Relaxed structures from a DFT study of these cases:
- N on O's site with added H near the interface of amorphous Al2O3 on amorphous InGaZn4O7
- N on O's site near the interface of amorphous Al2O3 on amorphous InGaZn4O7

They can include metastable forms and reference structures, such as a clean host or a free molecule. Learned potentials proposed many of the starting structures, and made any amorphous part.

A periodic cell (Al52Ga11HIn11NO154Zn44, charge +3, net moment 1 μB), relaxed in r2SCAN:
274
Lattice="11 0 0 0 11 0 0 0 25.5228" pbc="T T T"
O 2.177 0.288 0.041
Al 3.615 1.323 0.039
Zn 3.583 4.356 0.037
Zn 0.544 1.305 0.142
O 5.572 3.956 0.148
Zn 2.365 6.847 0.206
Al 10.646 4.583 0.311
O 8.531 7.632 0.296
Zn 10.544 7.885 0.412
Zn 5.076 8.627 0.376
Ga 6.654 0.479 0.499
In 7.346 5.705 0.476
O 7.001 9.699 0.605
O 3.196 8.77 0.765
Zn 8.625 2.33 1.347
O 3.001 5.576 1.436
O 6.016 7.144 1.443
O 3.971 1.889 1.688
O 10.427 1.595 1.814
O 7.739 4.061 1.98
O 6.889 1.421 2.092
O 10.774 4.526 2.133
O 0.812 7.601 2.111
In 7.72 8.431 2.148
In 5.668 3.197 2.27
Zn 4.447 6.497 2.401
Zn 1.357 5.735 2.546
Zn 2.344 8.869 2.568
Zn 10.776 10.921 2.742
O 9.532 9.435 2.93
Ga 3.056 0.947 3.023
O 1.697 10.66 3.043
Zn 0.378 2.769 3.133
O 8.596 6.84 3.306
O 4.851 4.845 3.362
In 9.015 4.705 3.511
Zn 10.535 7.787 3.568
O 3.796 7.915 3.603
O 6.955 9.641 3.665
O 4.443 10.98 3.743
Zn 6.341 0.633 3.783
O 2.184 2.441 3.776
O 1.962 5.474 4.429
Zn 5.163 9.097 4.376
O 5.434 2.452 4.475
Ga 8.67 10.189 4.488
O 10.256 3.381 4.692
In 3.419 3.843 4.72
O 10.326 0.211 4.758
Zn 5.693 5.757 4.869
O 0.934 8.405 4.864
O 7.565 4.91 5.073
Zn 2.619 7.308 5.066
Ga 8.183 6.82 5.205
Zn 1.089 10.372 5.226
O 10.045 6.369 5.312
O 7.709 0.562 5.352
Zn 4.444 0.775 5.597
O 6.443 7.362 5.553
In 0.421 4.841 5.77
O 8.849 8.745 5.753
Zn 9.52 1.647 5.888
O 2.608 0.36 6.064
In 6.572 3.299 6.178
O 4.722 4.612 6.162
O 5.08 9.875 6.173
H 8.291 8.934 6.527
O 1.893 3.586 6.625
In 10.926 7.95 6.693
O 3.402 7.77 6.767
Zn 6.646 10.908 6.896
Zn 1.626 1.656 6.976
O 5.527 1.59 7.148
O 8.35 2.585 7.224
Zn 5.493 8.203 7.187
Zn 3.086 9.707 7.237
O 0.992 9.601 7.332
O 10.816 1.429 7.506
O 0.887 6.144 7.463
Zn 4.749 5.085 8.037
O 8.892 6.215 8.006
N 9.241 7.541 8.049
O 6.458 4.177 8.306
Zn 2.631 6.882 8.254
O 6.768 9.627 8.329
Zn 9.865 2.739 8.535
Ga 1.961 3.888 8.483
Zn 4.24 1.274 8.591
O 5.513 6.831 8.563
Zn 0.218 10.813 8.584
Zn 6.987 2.377 8.776
O 2.547 2.176 8.897
O 3.905 10.379 8.908
Zn 7.207 5.785 9.015
Zn 10.661 5.852 8.979
O 3.147 5.095 9.159
O 0.253 3.99 9.304
In 8.229 8.783 9.551
O 9.629 10.327 9.632
O 2.464 7.727 9.923
O 5.744 1.415 9.961
Zn 5.672 10.305 10.021
O 8.625 2.248 10.072
O 1.223 10.993 10.252
Zn 5.407 7.323 10.417
O 10.56 6.994 10.473
O 7.486 7.053 10.498
In 2.888 9.657 10.668
Ga 8.676 0.498 10.761
In 2.147 1.724 11.002
O 7.365 10.256 11.12
Ga 1.215 7.281 11.178
Zn 3.479 5.086 11.266
O 4.824 8.936 11.272
Ga 5.355 2.432 11.441
O 6.534 3.894 11.38
Zn 0.357 4.417 11.403
Zn 10.85 10.053 11.425
O 3.685 3.179 11.523
Ga 8.293 3.489 11.459
O 9.482 4.831 11.684
O 3.526 0.356 11.799
Zn 8.986 6.925 11.782
O 4.915 6.175 11.958
O 0.699 2.685 12.145
O 1.718 5.706 12.063
O 1.249 8.879 12.065
O 9.804 0.491 12.172
O 9.411 8.704 12.561
Zn 6.407 5.333 12.819
O 8.391 2.493 13.013
Zn 4.73 7.888 13.01
Zn 7.76 9.632 12.998
O 5.633 1.558 13.133
Ga 10.209 1.994 13.21
Al 4.112 0.49 13.431
O 8.02 6.228 13.565
Zn 10.994 8.595 13.674
Zn 9.665 5.273 13.78
O 2.986 7.502 13.849
Al 1.984 6.035 14.034
Zn 4.296 3.245 14.117
O 0.169 6.653 14.139
O 6.394 8.345 14.056
Ga 7.014 2.343 14.226
Zn 1.606 2.645 14.174
O 2.705 4.386 14.219
O 3.214 1.623 14.322
O 6.166 4.051 14.332
O 4.227 9.927 14.318
O 0.264 1.195 14.41
O 10.457 3.678 14.358
O 7.206 10.68 14.566
O 1.223 9.581 14.848
Al 2.842 8.871 14.945
Al 7.587 7.309 14.957
Al 5.802 9.758 15.24
Al 0.359 10.956 15.576
O 7.77 1.864 15.822
O 9.109 7.777 15.79
O 1.723 5.972 15.915
O 9.689 10.384 15.935
Al 8.111 0.155 15.999
O 4.296 5.681 15.983
Al 0.092 6.722 15.996
Al 10.724 3.743 16.098
Al 2.903 4.442 16.139
Al 5.861 4.771 16.071
O 1.457 3.224 16.239
O 4.588 3.233 16.166
O 6.779 6.372 16.175
O 5.326 0.138 16.533
O 10.055 5.382 16.522
O 3.18 8.366 16.587
O 6.438 8.895 16.663
O 7.359 4.145 16.99
Al 9.72 8.939 16.975
O 0.858 0.507 17.085
Al 4.82 1.761 17.112
O 0.318 8.164 17.062
O 9.819 2.848 17.245
Al 3.522 6.485 17.416
Al 1.588 1.969 17.528
Al 8.549 5.322 17.54
Al 7.926 2.519 17.562
O 7.723 0 17.742
Al 6.421 7.437 17.768
Al 1.905 8.62 17.828
O 3.26 1.504 17.921
O 3.021 4.727 17.907
Al 6.073 10.228 17.969
O 6.141 2.308 18.219
O 5.04 6.5 18.407
O 7.789 6.584 18.527
O 2.42 7.174 18.626
O 9.457 9.409 18.666
O 2.202 10.009 18.831
O 1.072 2.919 18.918
O 5.932 8.787 19.033
O 8.764 1.886 19.118
Al 10.182 3.045 19.11
O 9.169 4.556 19.093
Al 3.306 0.32 19.241
O 5.067 0.101 19.314
Al 8.925 0.121 19.254
Al 2.478 4.164 19.457
Al 5.714 3.083 19.727
O 3.906 3.091 20.078
O 6.443 4.675 20.059
O 1.116 5.264 20.069
Al 8.17 5.604 20.139
Al 5.18 5.915 20.071
O 0.705 8.381 20.14
Al 9.979 8.49 20.067
O 10.659 0.219 20.267
Al 1.995 6.936 20.325
Al 1.171 10.113 20.413
O 9.296 6.987 20.463
Al 5 8.642 20.541
O 3.555 5.571 20.628
O 7.734 10.771 20.567
Al 6.082 0.323 20.847
O 2.429 0.408 20.789
O 10.515 2.994 20.957
O 3.273 8.336 20.964
O 5.856 2.04 21.148
O 5.833 7.163 21.168
Al 0.561 4.325 21.42
Al 10.73 1.389 21.677
O 9.505 9.159 21.667
O 5.28 9.962 21.66
Al 4.186 2.598 21.82
O 8.37 5.511 22.01
O 2.175 3.729 22.059
O 1.803 6.616 22.133
Al 9.006 7.263 22.192
Al 8.372 10.439 22.245
O 0.946 10.031 22.362
O 9.227 1.071 22.538
Al 3.266 5.33 22.49
Al 2.335 0.288 22.581
Al 2.933 8.073 22.726
O 3.935 1.128 22.79
O 4.667 4.05 22.778
O 6.818 0.291 23.012
O 1.047 1.58 22.971
O 10.79 4.779 22.971
Al 5.933 7.232 23.038
O 7.623 7.883 23.045
O 4.173 6.838 23.149
Al 8.96 4.529 23.3
O 10.399 7.465 23.302
O 7.54 3.34 23.365
Al 10.595 9.287 23.37
Al 5.058 10.55 23.385
Al 7.886 1.624 23.534
O 3.245 9.83 23.504
Al 0.785 6.338 23.638
Al 1.636 3.246 23.78
Al 6.011 4.165 23.898
O 8.938 9.892 23.931
O 2.288 5.091 24.101
O 6.459 5.84 24.091
O 5.752 8.845 24.109
O 1.894 7.863 24.204
Al 7.693 8.824 24.591
O 3.019 2.72 24.767
Al 2.106 9.546 25.015
O 5.048 0.387 25.102
O 0.391 3.158 25.125
O 9.037 4.72 25.089
O 0.279 9.539 25.096
O 8.019 1.454 25.262
O 0.351 6.13 25.43

A periodic cell (Al52Ga11HIn11NO154Zn44, charge +3, net moment 1 μB), relaxed in r2SCAN:
274
Lattice="11 0 0 0 11 0 0 0 25.5228" pbc="T T T"
O 2.188 0.306 0.001
Al 3.631 1.335 0.02
Zn 0.56 1.333 0.116
Zn 3.602 4.35 0.076
O 5.592 3.965 0.154
Zn 2.395 6.828 0.154
Al 10.654 4.604 0.335
O 8.538 7.645 0.278
Zn 5.078 8.631 0.356
Ga 6.666 0.492 0.502
In 7.367 5.729 0.507
Zn 10.552 7.903 0.47
O 7.005 9.712 0.573
O 3.196 8.777 0.745
Zn 8.627 2.356 1.344
O 2.995 5.595 1.432
O 5.995 7.169 1.417
O 3.986 1.897 1.673
O 10.437 1.614 1.773
O 7.779 4.08 2.005
O 6.908 1.407 2.095
In 7.712 8.466 2.125
O 10.785 4.534 2.155
O 0.789 7.617 2.168
In 5.731 3.209 2.272
Zn 4.439 6.53 2.398
Zn 2.345 8.858 2.538
Zn 1.355 5.756 2.552
Zn 10.703 10.917 2.643
O 9.536 9.42 2.868
Ga 3.071 0.964 2.994
O 1.686 10.678 2.965
Zn 0.356 2.762 3.133
O 4.849 4.864 3.314
O 8.47 6.838 3.25
In 9.017 4.758 3.587
Zn 10.509 7.803 3.634
O 3.774 7.941 3.602
O 6.955 9.685 3.64
O 4.4 0.033 3.836
Zn 6.33 0.67 3.837
O 2.175 2.412 3.803
O 5.56 2.527 4.391
O 2.009 5.464 4.423
Zn 5.24 9.017 4.385
Ga 8.686 10.102 4.532
O 10.33 0.203 4.696
O 10.238 3.321 4.705
In 3.461 3.825 4.654
Zn 5.713 5.726 4.828
Zn 1.118 10.407 4.947
O 0.959 8.451 4.957
O 10.071 6.274 5.119
Ga 8.13 6.98 5.149
Zn 2.625 7.316 5.082
O 7.564 4.975 5.152
O 7.748 0.528 5.374
O 6.324 7.4 5.456
O 8.959 8.627 5.623
Zn 4.312 0.552 5.719
In 0.446 4.808 5.713
Zn 9.487 1.615 5.848
O 4.7 4.6 6.135
O 2.438 0.133 6.187
In 6.552 3.299 6.169
O 5.131 9.814 6.167
O 1.847 3.507 6.628
In 10.772 7.952 6.641
O 3.355 7.728 6.822
Zn 6.688 10.85 6.868
Zn 1.571 1.601 6.971
O 5.447 1.554 7.065
O 8.325 2.556 7.25
Zn 5.41 8.175 7.163
O 0.8 6.099 7.415
Zn 2.848 9.567 7.404
O 10.771 1.277 7.521
Zn 4.694 5.122 7.984
N 9.12 7.478 8.045
O 0.929 9.09 7.963
O 8.826 6.139 8.118
O 6.38 4.155 8.325
Zn 2.44 6.9 8.283
O 6.638 9.755 8.437
Zn 9.855 2.622 8.533
Ga 1.956 3.836 8.463
Zn 4.237 1.243 8.553
O 5.506 6.834 8.554
Zn 0.179 10.719 8.629
Zn 6.98 2.369 8.762
O 2.538 2.138 8.904
Zn 10.568 5.649 8.867
O 3.817 10.376 8.922
O 3.095 5.081 9.136
Zn 7.118 5.744 9.098
O 0.247 3.901 9.326
In 8.101 8.795 9.47
H 10.99 7.886 9.551
O 9.576 10.278 9.711
O 5.726 1.442 9.947
O 2.732 7.623 10.044
O 8.633 2.252 10.111
Zn 5.626 10.357 10.087
O 10.842 7.132 10.162
O 1.175 0.008 10.321
Zn 5.202 7.374 10.359
O 7.424 7.083 10.519
In 2.862 9.685 10.689
Ga 8.632 0.495 10.803
In 2.158 1.731 11
Zn 3.491 5.074 11.206
Ga 1.407 7.244 11.241
O 7.315 10.287 11.188
O 4.806 8.982 11.322
Ga 5.373 2.464 11.426
Ga 8.327 3.574 11.428
O 6.553 3.935 11.371
Zn 0.349 4.364 11.405
O 3.694 3.188 11.536
Zn 10.805 10.063 11.462
O 9.503 4.983 11.572
O 3.543 0.377 11.8
O 4.88 6.189 11.946
Zn 8.783 6.965 11.867
O 1.226 8.858 12.038
O 0.679 2.654 12.146
O 1.691 5.647 12.078
O 9.723 0.461 12.261
O 9.416 8.659 12.557
Zn 6.352 5.345 12.825
O 8.43 2.624 13.012
Zn 4.743 7.902 13.015
Zn 7.765 9.651 13.006
O 5.663 1.586 13.12
Ga 10.202 1.994 13.224
Al 4.144 0.499 13.426
O 8 6.199 13.605
Zn 10.996 8.574 13.683
Zn 9.678 5.3 13.809
O 2.968 7.502 13.834
Zn 4.301 3.247 14.116
Al 1.997 6.023 14.082
O 6.399 8.339 14.067
Ga 7.037 2.388 14.209
Zn 1.617 2.637 14.193
O 2.708 4.378 14.239
O 0.186 6.652 14.162
O 3.232 1.621 14.317
O 6.155 4.07 14.336
O 4.236 9.93 14.316
O 0.258 1.217 14.435
O 10.499 3.711 14.355
O 7.205 10.677 14.573
O 1.224 9.593 14.818
Al 2.843 8.88 14.937
Al 7.577 7.316 14.988
Al 5.805 9.762 15.255
Al 0.362 10.955 15.577
O 7.791 1.879 15.796
O 9.112 7.778 15.793
O 1.734 5.968 15.944
O 9.692 10.385 15.924
Al 8.119 0.167 15.991
O 4.293 5.681 15.988
Al 0.106 6.724 16.024
Al 10.74 3.748 16.105
Al 5.861 4.777 16.084
O 4.588 3.234 16.172
Al 2.923 4.419 16.164
O 6.766 6.378 16.193
O 1.469 3.215 16.253
O 5.332 0.139 16.54
O 10.062 5.386 16.529
O 3.177 8.379 16.577
O 6.466 8.903 16.669
O 7.372 4.147 16.981
Al 9.72 8.947 16.976
O 0.871 0.492 17.086
Al 4.825 1.762 17.121
O 0.326 8.183 17.058
O 9.829 2.849 17.243
Al 3.519 6.48 17.424
Al 1.591 1.958 17.544
Al 7.938 2.518 17.559
Al 8.554 5.323 17.551
O 7.737 0.031 17.734
Al 6.423 7.447 17.782
Al 1.916 8.639 17.834
O 3.267 1.506 17.93
O 3.034 4.723 17.924
Al 6.092 10.245 17.982
O 6.151 2.321 18.213
O 5.039 6.51 18.411
O 7.793 6.59 18.53
O 2.417 7.181 18.621
O 9.46 9.422 18.662
O 2.225 10.021 18.841
O 1.077 2.918 18.925
O 5.934 8.798 19.032
O 8.772 1.9 19.121
Al 10.192 3.054 19.121
O 9.175 4.563 19.096
O 5.09 0.123 19.322
Al 8.942 0.137 19.26
Al 3.327 0.331 19.261
Al 2.488 4.168 19.479
Al 5.726 3.089 19.728
O 3.918 3.09 20.088
O 6.45 4.683 20.053
O 1.117 5.272 20.063
Al 8.177 5.612 20.147
Al 5.182 5.919 20.075
O 0.713 8.398 20.131
Al 9.986 8.501 20.064
O 10.67 0.237 20.263
Al 1.998 6.944 20.324
Al 1.179 10.128 20.421
O 9.31 6.994 20.457
Al 5.005 8.648 20.543
O 3.556 5.573 20.627
O 7.745 10.778 20.559
O 2.437 0.42 20.798
Al 6.102 0.335 20.873
O 10.524 3.01 20.963
O 3.278 8.339 20.957
O 5.879 2.057 21.153
O 5.837 7.168 21.165
Al 0.56 4.349 21.428
Al 10.742 1.405 21.684
O 9.514 9.171 21.656
O 5.279 9.97 21.655
Al 4.215 2.61 21.832
O 8.375 5.527 22.011
O 2.175 3.756 22.063
O 1.804 6.624 22.129
Al 9.013 7.281 22.185
Al 8.387 10.45 22.24
O 0.943 10.054 22.368
O 9.233 1.086 22.531
Al 3.27 5.342 22.496
Al 2.341 0.306 22.592
Al 2.938 8.084 22.721
O 3.947 1.14 22.793
O 4.68 4.068 22.782
O 6.824 0.305 22.984
O 1.056 1.602 22.979
O 10.789 4.805 22.974
Al 5.941 7.242 23.04
O 7.626 7.906 23.027
O 4.178 6.85 23.147
Al 8.961 4.554 23.314
O 10.4 7.481 23.294
O 7.547 3.359 23.363
Al 10.603 9.296 23.385
Al 5.065 10.55 23.385
Al 7.89 1.641 23.526
O 3.251 9.838 23.492
Al 0.777 6.357 23.64
Al 1.649 3.277 23.787
Al 6.024 4.187 23.91
O 8.948 9.908 23.923
O 2.298 5.116 24.11
O 6.477 5.861 24.102
O 5.753 8.856 24.091
O 1.89 7.881 24.188
Al 7.706 8.832 24.582
O 3.038 2.741 24.761
Al 2.108 9.556 25.007
O 5.062 0.396 25.092
O 0.41 3.193 25.127
O 9.046 4.734 25.101
O 0.283 9.545 25.111
O 8.022 1.471 25.253
O 0.356 6.155 25.44

A periodic cell (Al52Ga11HIn11NO154Zn44, charge +3, net moment 1 μB), relaxed in r2SCAN:
274
Lattice="11 0 0 0 11 0 0 0 25.5228" pbc="T T T"
O 2.167 0.293 0.027
Al 3.605 1.326 0.043
Zn 3.574 4.377 0.024
Zn 0.527 1.298 0.129
O 5.567 3.961 0.147
Al 10.633 4.576 0.311
Zn 2.306 6.883 0.262
O 8.509 7.633 0.269
Zn 10.512 7.889 0.396
Zn 5.048 8.615 0.357
Ga 6.646 0.484 0.481
In 7.34 5.706 0.491
O 6.982 9.706 0.579
O 3.176 8.786 0.773
Zn 8.619 2.332 1.348
O 2.99 5.576 1.432
O 5.983 7.147 1.416
O 3.97 1.874 1.697
O 10.419 1.585 1.796
O 7.742 4.055 1.995
O 6.885 1.404 2.083
O 10.766 4.512 2.133
O 0.806 7.589 2.084
In 7.691 8.451 2.119
In 5.68 3.185 2.26
Zn 4.442 6.485 2.397
Zn 1.338 5.718 2.537
Zn 2.316 8.871 2.581
Zn 10.74 10.916 2.741
O 9.504 9.44 2.869
Ga 3.06 0.935 3.034
O 1.682 10.671 3.043
Zn 0.369 2.747 3.109
O 8.499 6.832 3.236
O 4.853 4.831 3.357
In 9.012 4.734 3.543
Zn 10.492 7.794 3.526
O 3.776 7.899 3.6
O 6.924 9.611 3.672
Zn 6.351 0.588 3.763
O 2.176 2.423 3.794
O 4.434 10.957 3.775
O 1.98 5.431 4.399
Zn 5.161 9.043 4.396
O 5.457 2.425 4.452
Ga 8.67 10.086 4.537
O 10.234 3.305 4.671
In 3.441 3.819 4.695
O 10.317 0.169 4.76
O 0.94 8.415 4.793
Zn 5.706 5.71 4.875
Zn 2.583 7.283 5.015
O 7.556 4.923 5.098
O 10.049 6.253 5.126
Ga 8.168 6.936 5.146
Zn 1.111 10.393 5.192
O 7.704 0.51 5.352
O 6.375 7.35 5.537
Zn 4.458 0.728 5.613
O 8.903 8.62 5.636
In 0.409 4.788 5.68
Zn 9.531 1.607 5.871
O 2.621 0.368 6.09
In 6.615 3.245 6.119
O 4.745 4.532 6.172
O 5.003 9.778 6.223
In 10.768 8.094 6.543
O 1.881 3.634 6.649
O 3.057 7.631 6.845
Zn 6.668 10.832 6.862
Zn 1.634 1.687 6.952
O 5.552 1.544 7.149
O 8.353 2.552 7.209
H 1.736 6.712 7.223
Zn 5.73 8.227 7.207
Zn 3.025 9.632 7.23
O 0.842 6.245 7.316
O 0.922 9.654 7.268
O 10.835 1.485 7.514
O 8.932 6.18 7.989
N 9.283 7.509 8.048
Zn 4.786 4.897 8.052
O 6.518 4.158 8.329
O 6.736 9.616 8.369
Zn 9.867 2.798 8.511
Ga 1.982 3.911 8.501
Zn 4.225 1.22 8.565
O 5.411 6.837 8.588
Zn 3.397 7.023 8.608
Zn 0.235 10.852 8.571
Zn 6.992 2.314 8.736
O 2.57 2.2 8.911
O 3.872 10.337 8.905
Zn 7.259 5.744 9.016
Zn 10.756 6.002 8.959
O 3.212 5.072 9.202
O 0.261 4.101 9.261
In 8.287 8.799 9.486
O 9.645 10.356 9.622
O 2.379 7.797 9.937
O 5.734 1.402 9.954
Zn 5.664 10.297 10.034
O 8.632 2.261 10.056
O 1.217 0.02 10.26
O 7.524 7.051 10.44
O 10.568 7.015 10.521
Zn 5.559 7.334 10.521
Ga 8.675 0.509 10.748
In 2.876 9.686 10.698
In 2.15 1.744 11.01
O 7.378 10.248 11.102
Ga 1.214 7.305 11.242
Zn 3.494 5.068 11.341
O 4.82 8.926 11.28
Ga 5.361 2.415 11.439
Ga 8.287 3.489 11.448
O 6.525 3.891 11.387
Zn 0.338 4.447 11.371
Zn 10.849 10.076 11.432
O 3.696 3.169 11.566
O 9.465 4.841 11.681
O 3.534 0.37 11.805
Zn 8.984 6.938 11.795
O 4.936 6.176 11.988
O 0.682 2.713 12.119
O 1.724 5.709 12.072
O 1.241 8.915 12.104
O 9.786 0.501 12.174
O 9.401 8.714 12.57
Zn 6.414 5.307 12.852
O 8.39 2.51 13.013
Zn 4.719 7.894 13.039
Zn 7.759 9.658 12.993
O 5.639 1.548 13.135
Ga 10.21 2.009 13.202
Al 4.113 0.493 13.441
O 8.018 6.236 13.563
Zn 10.969 8.613 13.7
Zn 9.661 5.271 13.778
O 2.972 7.504 13.854
Al 1.974 6.035 14.048
Zn 4.294 3.241 14.123
O 0.161 6.66 14.134
O 6.394 8.355 14.055
Ga 7.016 2.332 14.228
Zn 1.603 2.651 14.182
O 2.703 4.388 14.219
O 3.21 1.623 14.329
O 6.163 4.038 14.347
O 4.221 9.924 14.321
O 0.273 1.191 14.385
O 10.462 3.68 14.361
O 7.201 10.691 14.566
O 1.216 9.586 14.865
Al 7.584 7.318 14.958
Al 2.831 8.873 14.955
Al 5.8 9.764 15.244
Al 0.353 10.97 15.575
O 7.774 1.868 15.825
O 9.113 7.783 15.783
O 1.706 5.967 15.915
O 9.685 10.389 15.928
Al 8.108 0.159 16.004
O 4.286 5.684 15.982
Al 0.078 6.728 15.995
Al 10.722 3.751 16.104
Al 2.899 4.441 16.146
Al 5.854 4.774 16.081
O 1.454 3.225 16.24
O 4.577 3.236 16.172
O 6.769 6.377 16.167
O 5.323 0.141 16.532
O 10.044 5.387 16.519
O 3.174 8.361 16.591
O 6.447 8.9 16.661
O 7.353 4.15 16.993
Al 9.718 8.945 16.975
O 0.838 0.525 17.086
Al 4.814 1.762 17.118
O 0.312 8.164 17.065
O 9.814 2.858 17.247
Al 3.52 6.485 17.422
Al 1.584 1.975 17.536
Al 8.547 5.321 17.547
Al 7.923 2.524 17.566
O 7.72 0.004 17.742
Al 6.417 7.44 17.767
Al 1.898 8.618 17.836
O 3.253 1.503 17.92
O 3.013 4.731 17.91
Al 6.071 10.233 17.974
O 6.138 2.312 18.217
O 5.041 6.493 18.402
O 7.786 6.589 18.522
O 2.418 7.173 18.63
O 9.451 9.413 18.663
O 2.196 10.015 18.825
O 1.067 2.927 18.921
O 5.914 8.787 19.026
O 8.759 1.89 19.117
Al 10.178 3.048 19.115
O 9.163 4.559 19.097
Al 3.303 0.321 19.243
O 5.065 0.109 19.312
Al 8.923 0.126 19.256
Al 2.475 4.173 19.467
Al 5.712 3.084 19.728
O 3.904 3.092 20.074
O 6.44 4.677 20.056
O 1.106 5.27 20.07
Al 8.163 5.608 20.143
Al 5.173 5.913 20.07
O 0.7 8.386 20.128
Al 9.973 8.492 20.063
O 10.652 0.224 20.26
Al 1.987 6.94 20.328
Al 1.164 10.118 20.41
O 9.291 6.989 20.459
Al 4.989 8.642 20.541
O 3.546 5.568 20.624
O 7.726 10.769 20.561
O 2.421 0.411 20.785
Al 6.078 0.326 20.855
O 10.509 2.996 20.957
O 3.264 8.335 20.965
O 5.853 2.045 21.149
O 5.824 7.163 21.16
Al 0.552 4.328 21.422
Al 10.724 1.391 21.677
O 9.503 9.164 21.66
O 5.267 9.964 21.654
Al 4.179 2.602 21.82
O 8.363 5.517 22.009
O 2.169 3.727 22.051
O 1.796 6.619 22.133
Al 9.002 7.267 22.189
Al 8.365 10.437 22.241
O 0.935 10.036 22.354
O 9.218 1.072 22.53
Al 3.257 5.329 22.491
Al 2.326 0.29 22.579
Al 2.928 8.069 22.732
O 3.926 1.128 22.782
O 4.661 4.053 22.777
O 6.809 0.293 22.999
O 1.041 1.582 22.969
O 10.778 4.784 22.968
Al 5.926 7.229 23.033
O 7.61 7.896 23.023
O 4.168 6.832 23.142
Al 8.949 4.535 23.302
O 10.395 7.468 23.298
O 7.531 3.344 23.354
Al 10.587 9.29 23.364
Al 5.044 10.551 23.381
Al 7.878 1.629 23.524
O 3.234 9.83 23.499
Al 0.782 6.337 23.643
Al 1.632 3.248 23.781
Al 6.007 4.17 23.898
O 8.929 9.894 23.923
O 2.273 5.086 24.093
O 6.462 5.844 24.088
O 5.735 8.844 24.095
O 1.891 7.859 24.211
Al 7.678 8.826 24.576
O 3.018 2.726 24.77
Al 2.095 9.55 25.013
O 5.036 0.394 25.091
O 0.382 3.157 25.119
O 9.023 4.716 25.091
O 0.268 9.541 25.086
O 8.01 1.464 25.252
O 0.331 6.127 25.426
